Relaxed structures: In0.125Ga0.875As0.625Sb0.375/GaAs0.4375Sb0.5625 on InP(001)

Each layer is strained to the substrate's lattice, and an alloy is one quasirandom cell.

A superlattice of the two layers (As26Ga46In2Sb22), relaxed in r2SCAN:
96
Lattice="8.3226 0 0 0 8.3226 0 0 0 35.3923" pbc="T T T"
Ga 0.004 0.09 0.761
Ga 0.029 4.062 0.781
Ga 4.157 0.003 0.86
Ga 4.132 4.155 0.877
As 6.272 0.023 2.143
As 2.05 0.022 2.187
As 6.272 4.129 2.177
As 2.048 4.13 2.263
Ga 6.332 6.265 3.487
Ga 2.074 2.035 3.644
Ga 6.25 2.044 3.57
Ga 1.977 6.274 3.565
As 4.201 1.988 4.973
As 8.286 1.99 4.977
Sb 4.191 6.315 5
As 8.278 6.336 4.974
Ga 8.233 0.008 6.449
Ga 4.269 0.107 6.55
In 8.244 4.163 6.452
In 4.261 4.04 6.576
Sb 2.057 0.043 8.004
As 6.283 0.038 7.998
Sb 2.049 4.127 8.192
As 6.295 4.133 8.185
Ga 6.251 6.284 9.424
Ga 6.342 2.046 9.532
Ga 2.087 6.295 9.593
Ga 1.959 2.032 9.712
Sb 4.193 2.058 11.089
As 8.269 2.055 11.101
Sb 4.21 6.264 11.089
Sb 8.285 6.264 11.082
Ga 8.295 0.095 12.583
Ga 8.291 4.061 12.552
Ga 4.183 0.004 12.682
Ga 4.186 4.156 12.653
As 2.046 4.133 13.949
As 2.048 0.027 13.972
As 6.271 0.028 14.018
As 6.272 4.133 14.027
Ga 1.98 6.238 15.297
Ga 6.341 6.258 15.346
Ga 2.071 2.083 15.38
Ga 6.248 2.062 15.431
As 0.016 2.072 16.781
As 4.14 2.063 16.778
As 0.018 6.258 16.779
Sb 4.144 6.251 16.797
Ga 0 4.161 18.116
Ga 0.07 0.009 18.191
Ga 4.166 4.042 18.216
Ga 4.069 0.112 18.293
As 2.038 0.048 19.701
Sb 2.05 4.137 19.712
Sb 6.264 0.035 19.759
Sb 6.276 4.123 19.756
Ga 2.076 6.351 21.118
Ga 1.982 1.997 21.235
Ga 6.237 6.242 21.283
Ga 6.362 2.076 21.394
As 0.07 2.06 22.789
Sb 4.116 2.065 22.787
Sb 0.056 6.255 22.773
Sb 4.096 6.26 22.782
Ga 0.113 4.055 24.248
Ga 0.098 0.098 24.271
Ga 4.052 0.002 24.378
Ga 4.038 4.159 24.353
As 2.041 0.028 25.788
Sb 6.27 0.029 25.778
As 2.041 4.13 25.787
Sb 6.269 4.131 25.78
Ga 1.989 6.242 27.129
Ga 2.069 2.078 27.221
Ga 6.362 6.256 27.303
Ga 6.242 2.064 27.392
As 0.045 2.067 28.682
As 4.108 2.057 28.681
As 0.065 6.261 28.68
Sb 4.124 6.255 28.689
Ga 0.032 4.161 30.015
Ga 0.099 0.009 30.103
Ga 4.139 4.043 30.113
Ga 4.048 0.108 30.2
As 2.042 0.048 31.649
Sb 6.266 0.036 31.631
Sb 6.278 4.122 31.612
Sb 2.052 4.137 31.65
Ga 6.238 6.234 33.143
Ga 2.078 6.346 33.063
Ga 1.972 2.003 33.179
Ga 6.36 2.084 33.26
As 0.027 2.07 34.699
Sb 4.143 2.075 34.684
Sb 0.022 6.244 34.673
Sb 4.134 6.247 34.685
